Relaxed structures: Fm-3m YN(100) on Fm-3m ScN(100)

4 cells of YN(100) on 5 of ScN(100), with [01-1] along [01-3]; the film is strained by +3.0% and +3.0% in the plane and −1.1% along its normal. The learned potential PET-MAD placed the film on the substrate, for up to three pairs of terminations. DFT then relaxed up to 6 Å on each side of the interface, with the rest of the substrate held and the rest of the film rigid, and the same atoms of each slab alone.

The interface (90 N, 50 Sc and 40 Y atoms), relaxed in r2SCAN+rVV10:
180
Lattice="3.1844 6.3688 0 -6.3688 3.1844 0 0 0 57.6" pbc="T T F"
Sc -1.592 1.591 6.623
N -3.184 3.183 6.595
N 0 3.183 6.595
Sc -4.777 4.775 6.623
Sc -1.592 4.775 6.623
Sc 1.592 4.775 6.623
N -3.184 6.367 6.595
N 0 6.367 6.595
Sc -1.592 7.959 6.623
N -3.184 9.552 6.595
N -1.594 1.591 8.78
Sc -6.366 3.185 8.796
Sc -3.182 3.185 8.796
Sc 0.003 3.185 8.796
N -4.778 4.775 8.78
N -1.594 4.775 8.78
N 1.591 4.775 8.78
Sc -3.182 6.369 8.796
Sc 0.003 6.369 8.796
N -1.594 7.96 8.78
N 0 0 11.015
Sc -1.592 1.592 11.015
N -3.184 3.184 11.015
N 0 3.184 11.015
Sc -4.777 4.777 11.015
Sc -1.592 4.777 11.015
Sc 1.592 4.777 11.015
N -3.184 6.369 11.015
N 0 6.369 11.015
Sc -1.592 7.961 11.015
Sc 0 0 13.267
N -1.592 1.592 13.267
Sc -3.184 3.184 13.267
Sc 0 3.184 13.267
N -4.777 4.777 13.267
N -1.592 4.777 13.267
N 1.592 4.777 13.267
Sc -3.184 6.369 13.267
Sc 0 6.369 13.267
N -1.592 7.961 13.267
N 0 0 15.518
Sc -1.592 1.592 15.518
N -3.184 3.184 15.518
N 0 3.184 15.518
Sc -4.777 4.777 15.518
Sc -1.592 4.777 15.518
Sc 1.592 4.777 15.518
N -3.184 6.369 15.518
N 0 6.369 15.518
Sc -1.592 7.961 15.518
Sc 0 0 17.77
N -1.592 1.592 17.77
Sc -3.184 3.184 17.77
Sc 0 3.184 17.77
N -4.777 4.777 17.77
N -1.592 4.777 17.77
N 1.592 4.777 17.77
Sc -3.184 6.369 17.77
Sc 0 6.369 17.77
N -1.592 7.961 17.77
N 0 0 20.022
Sc -1.592 1.592 20.022
N -3.184 3.184 20.022
N 0 3.184 20.022
Sc -4.777 4.777 20.022
Sc -1.592 4.777 20.022
Sc 1.592 4.777 20.022
N -3.184 6.369 20.022
N 0 6.369 20.022
Sc -1.592 7.961 20.022
N -1.585 1.592 22.257
Sc -3.178 3.186 22.254
Sc -0.007 3.19 22.256
N -4.782 4.775 22.251
N -1.594 4.785 22.256
N 1.589 4.771 22.258
Sc -3.191 6.372 22.257
Sc 0.006 6.371 22.256
N -1.59 7.96 22.257
Sc -3.186 9.54 22.257
Sc -1.581 1.558 24.505
N -3.165 3.184 24.472
N -0.02 3.204 24.516
Sc -4.813 4.781 24.466
Sc -1.558 4.823 24.503
Sc 1.568 4.793 24.528
N -3.2 6.378 24.51
N 0.021 6.375 24.493
Sc -1.576 7.93 24.501
N -3.195 9.518 24.505
Sc -3.167 3.239 26.53
N -4.81 4.706 26.595
N -1.525 1.593 26.745
Sc -0.081 3.202 26.718
N -1.657 4.862 26.719
Sc -3.281 6.298 26.662
N -1.491 8.01 26.707
Sc -3.091 9.459 26.714
N 1.56 4.713 26.82
Sc 0.069 6.487 26.937
N 0.27 6.776 29.348
Y -0.627 1.288 29.436
Y -3.872 2.722 29.445
Y 1.343 4.364 29.396
Y -1.882 5.681 29.426
N -0.952 3.579 29.483
N -4.153 5.33 29.495
N -2.899 8.697 29.467
N -3.661 2.76 31.735
N -0.493 1.225 31.796
Y -1.182 3.553 31.811
N 1.218 4.395 31.813
Y -4.377 5.185 31.768
N -1.966 5.919 31.796
Y 0.335 6.744 31.799
Y -2.859 8.377 31.799
Y -0.426 1.192 34.201
Y -3.61 2.785 34.201
N -1.222 3.581 34.201
Y 1.166 4.377 34.201
N -4.406 5.173 34.201
Y -2.018 5.969 34.201
N 0.37 6.765 34.201
N -2.814 8.357 34.201
N -0.426 1.192 36.616
N -3.61 2.785 36.616
Y -1.222 3.581 36.616
N 1.166 4.377 36.616
Y -4.406 5.173 36.616
N -2.018 5.969 36.616
Y 0.37 6.765 36.616
Y -2.814 8.357 36.616
Y -0.426 1.192 39.032
Y -3.61 2.785 39.032
N -1.222 3.581 39.032
Y 1.166 4.377 39.032
N -4.406 5.173 39.032
Y -2.018 5.969 39.032
N 0.37 6.765 39.032
N -2.814 8.357 39.032
N -0.426 1.192 41.448
N -3.61 2.785 41.448
Y -1.222 3.581 41.448
N 1.166 4.377 41.448
Y -4.406 5.173 41.448
N -2.018 5.969 41.448
Y 0.37 6.765 41.448
Y -2.814 8.357 41.448
Y -0.426 1.192 43.864
Y -3.61 2.785 43.864
N -1.222 3.581 43.864
Y 1.166 4.377 43.864
N -4.406 5.173 43.864
Y -2.018 5.969 43.864
N 0.37 6.765 43.864
N -2.814 8.357 43.864
N -0.426 1.192 46.279
N -3.61 2.785 46.279
Y -1.222 3.581 46.279
N 1.166 4.377 46.279
Y -4.406 5.173 46.279
N -2.018 5.969 46.279
Y 0.37 6.765 46.279
Y -2.814 8.357 46.279
Y -0.421 1.195 48.702
Y -3.605 2.787 48.702
N -1.228 3.582 48.718
Y 1.171 4.379 48.702
N -4.413 5.174 48.718
Y -2.013 5.971 48.702
N 0.364 6.766 48.718
N -2.82 8.358 48.718
N -0.43 1.192 51.014
N -3.614 2.784 51.014
Y -1.221 3.58 51.039
N 1.162 4.377 51.014
Y -4.406 5.173 51.039
N -2.022 5.969 51.014
Y 0.371 6.765 51.039
Y -2.814 8.357 51.039

The strained slab of Fm-3m YN(100) alone (40 N and 40 Y atoms), relaxed in r2SCAN+rVV10:
80
Lattice="3.1844 6.3688 0 -6.3688 3.1844 0 0 0 35.84" pbc="T T F"
Y -0.432 1.188 7.126
Y -3.617 2.78 7.126
Y 1.16 4.372 7.126
Y -2.025 5.965 7.126
N -1.232 3.579 7.161
N -4.417 5.171 7.161
N 0.36 6.763 7.161
N -2.824 8.355 7.161
N -0.434 1.19 9.447
N -3.619 2.782 9.447
N 1.158 4.374 9.447
N -2.027 5.966 9.447
Y -1.228 3.576 9.466
Y -4.413 5.168 9.466
Y 0.364 6.76 9.466
Y -2.82 8.352 9.466
Y -0.433 1.189 11.881
Y -3.618 2.781 11.881
N -1.229 3.577 11.881
Y 1.159 4.373 11.881
N -4.414 5.169 11.881
Y -2.025 5.965 11.881
N 0.363 6.761 11.881
N -2.822 8.354 11.881
N -0.433 1.189 14.296
N -3.618 2.781 14.296
Y -1.229 3.577 14.296
N 1.159 4.373 14.296
Y -4.414 5.169 14.296
N -2.025 5.965 14.296
Y 0.363 6.761 14.296
Y -2.822 8.354 14.296
Y -0.433 1.189 16.712
Y -3.618 2.781 16.712
N -1.229 3.577 16.712
Y 1.159 4.373 16.712
N -4.414 5.169 16.712
Y -2.025 5.965 16.712
N 0.363 6.761 16.712
N -2.822 8.354 16.712
N -0.433 1.189 19.128
N -3.618 2.781 19.128
Y -1.229 3.577 19.128
N 1.159 4.373 19.128
Y -4.414 5.169 19.128
N -2.025 5.965 19.128
Y 0.363 6.761 19.128
Y -2.822 8.354 19.128
Y -0.433 1.189 21.543
Y -3.618 2.781 21.543
N -1.229 3.577 21.543
Y 1.159 4.373 21.543
N -4.414 5.169 21.543
Y -2.025 5.965 21.543
N 0.363 6.761 21.543
N -2.822 8.354 21.543
N -0.433 1.189 23.959
N -3.618 2.781 23.959
Y -1.229 3.577 23.959
N 1.159 4.373 23.959
Y -4.414 5.169 23.959
N -2.025 5.965 23.959
Y 0.363 6.761 23.959
Y -2.822 8.354 23.959
Y -0.428 1.191 26.382
Y -3.613 2.783 26.382
N -1.236 3.578 26.398
Y 1.164 4.375 26.382
N -4.42 5.17 26.398
Y -2.021 5.967 26.382
N 0.356 6.762 26.398
N -2.828 8.354 26.398
N -0.438 1.188 28.694
N -3.622 2.78 28.694
Y -1.229 3.576 28.719
N 1.155 4.373 28.694
Y -4.413 5.169 28.719
N -2.03 5.965 28.694
Y 0.363 6.761 28.719
Y -2.821 8.353 28.719
